Relaxed surfaces of Ti3GeN2 (P63/mmc)

Miller indices refer to the conventional cell with roughly a = 3.0 Å, c = 18.0 Å. A slab's termination, or an adsorbate's site, needn't be the most stable one. Unless it was free, the lattice is the bulk crystal's, which may come from another functional.

A (0001) slab with H added as an adsorbate (Ge14HN28Ti42), relaxed in r2SCAN with the first 42 atoms held:
85
Lattice="-1.4985 7.7864 0 -7.4925 2.5955 0 0 0 30.5204" pbc="T T F"
Ge 0 0 5.95
Ge -4.495 2.595 5.95
Ge -1.498 2.595 5.95
Ge -5.994 5.191 5.95
Ge -2.997 5.191 5.95
Ge -7.492 7.786 5.95
Ge -4.495 7.786 5.95
Ti -2.997 1.73 8.201
Ti -7.492 4.326 8.201
Ti -4.495 4.326 8.201
Ti -1.498 4.326 8.201
Ti -5.994 6.921 8.201
Ti -2.997 6.921 8.201
Ti -7.492 9.517 8.201
N -1.498 0.865 9.335
N -5.994 3.461 9.335
N -2.997 3.461 9.335
N -7.492 6.056 9.335
N -4.495 6.056 9.335
N -1.498 6.056 9.335
N -5.994 8.652 9.335
Ti 0 0 10.574
Ti -4.495 2.595 10.574
Ti -1.498 2.595 10.574
Ti -5.994 5.191 10.574
Ti -2.997 5.191 10.574
Ti -7.492 7.786 10.574
Ti -4.495 7.786 10.574
N -2.997 1.73 11.798
N -7.492 4.326 11.798
N -4.495 4.326 11.798
N -1.498 4.326 11.798
N -5.994 6.921 11.798
N -2.997 6.921 11.798
N -7.492 9.517 11.798
Ti -1.498 0.865 12.973
Ti -5.994 3.461 12.973
Ti -2.997 3.461 12.973
Ti -7.492 6.056 12.973
Ti -4.495 6.056 12.973
Ti -1.498 6.056 12.973
Ti -5.994 8.652 12.973
Ge 0 0 15.043
Ge -4.495 2.596 15.043
Ge -1.5 2.596 15.043
Ge -5.992 5.191 15.042
Ge -2.997 5.19 15.043
Ge -7.494 7.785 15.042
Ge -4.496 7.788 15.042
Ti -1.5 0.865 17.102
Ti -5.993 3.462 17.102
Ti -2.997 3.461 17.103
Ti -7.492 6.056 17.1
Ti -4.496 6.056 17.1
Ti -1.498 6.055 17.102
Ti -5.994 8.652 17.1
N -2.997 1.73 18.259
N -7.492 4.327 18.257
N -4.496 4.326 18.259
N -1.499 4.326 18.259
N -5.994 6.921 18.26
N -2.998 6.92 18.257
N -7.491 9.516 18.257
Ti 0 0 19.49
Ti -4.497 2.592 19.504
Ti -1.495 2.596 19.504
Ti -5.998 5.192 19.506
Ti -2.999 5.194 19.504
Ti -7.489 7.789 19.506
Ti -4.495 7.782 19.506
N -1.502 0.867 20.744
N -5.99 3.463 20.744
N -2.997 3.461 20.745
N -7.492 6.068 20.746
N -4.506 6.051 20.746
N -1.498 6.052 20.744
N -5.984 8.645 20.746
Ti -3.006 1.734 21.838
Ti -7.492 4.308 21.842
Ti -4.487 4.332 21.838
Ti -1.497 4.316 21.838
Ti -5.994 6.921 21.832
Ti -2.982 6.931 21.842
Ti -7.508 9.525 21.842
H 0 0 22.834

A (0001) slab with H added as an adsorbate (Ge14HN28Ti42), relaxed in r2SCAN with the first 42 atoms held:
85
Lattice="-1.4985 7.7864 0 -7.4925 2.5955 0 0 0 30.5204" pbc="T T F"
Ge 0 0 5.95
Ge -4.495 2.595 5.95
Ge -1.498 2.595 5.95
Ge -5.994 5.191 5.95
Ge -2.997 5.191 5.95
Ge -7.492 7.786 5.95
Ge -4.495 7.786 5.95
Ti -2.997 1.73 8.201
Ti -7.492 4.326 8.201
Ti -4.495 4.326 8.201
Ti -1.498 4.326 8.201
Ti -5.994 6.921 8.201
Ti -2.997 6.921 8.201
Ti -7.492 9.517 8.201
N -1.498 0.865 9.335
N -5.994 3.461 9.335
N -2.997 3.461 9.335
N -7.492 6.056 9.335
N -4.495 6.056 9.335
N -1.498 6.056 9.335
N -5.994 8.652 9.335
Ti 0 0 10.574
Ti -4.495 2.595 10.574
Ti -1.498 2.595 10.574
Ti -5.994 5.191 10.574
Ti -2.997 5.191 10.574
Ti -7.492 7.786 10.574
Ti -4.495 7.786 10.574
N -2.997 1.73 11.798
N -7.492 4.326 11.798
N -4.495 4.326 11.798
N -1.498 4.326 11.798
N -5.994 6.921 11.798
N -2.997 6.921 11.798
N -7.492 9.517 11.798
Ti -1.498 0.865 12.973
Ti -5.994 3.461 12.973
Ti -2.997 3.461 12.973
Ti -7.492 6.056 12.973
Ti -4.495 6.056 12.973
Ti -1.498 6.056 12.973
Ti -5.994 8.652 12.973
Ge 0 0.001 15.043
Ge -4.496 2.596 15.043
Ge -1.499 2.595 15.043
Ge -5.993 5.191 15.043
Ge -2.998 5.19 15.043
Ge -7.492 7.786 15.042
Ge -4.495 7.786 15.043
Ti -1.498 0.865 17.105
Ti -5.991 3.46 17.103
Ti -2.998 3.464 17.103
Ti -7.488 6.059 17.103
Ti -4.498 6.054 17.103
Ti -1.499 6.051 17.103
Ti -5.998 8.654 17.103
N -2.995 1.729 18.259
N -7.494 4.325 18.259
N -4.495 4.326 18.265
N -1.5 4.331 18.259
N -5.997 6.918 18.259
N -2.997 6.924 18.259
N -7.488 9.516 18.259
Ti -4.486 2.593 19.505
Ti -1.498 2.611 19.5
Ti -6.001 5.184 19.505
Ti -3 5.2 19.505
Ti -7.492 7.786 19.495
Ti -4.509 7.779 19.5
Ti -8.978 10.374 19.5
N -1.498 0.865 20.663
N -5.994 3.458 20.759
N -2.995 3.462 20.759
N -7.499 6.051 20.76
N -4.497 6.057 20.759
N -1.5 6.064 20.76
N -5.987 8.649 20.76
Ti -4.495 4.326 21.833
Ti -1.503 4.34 21.832
Ti -6.004 6.91 21.832
Ti -7.478 9.514 21.832
Ti -2.946 1.704 21.867
Ti -7.541 4.295 21.867
Ti -2.999 6.979 21.867
H -1.498 0.865 23.004
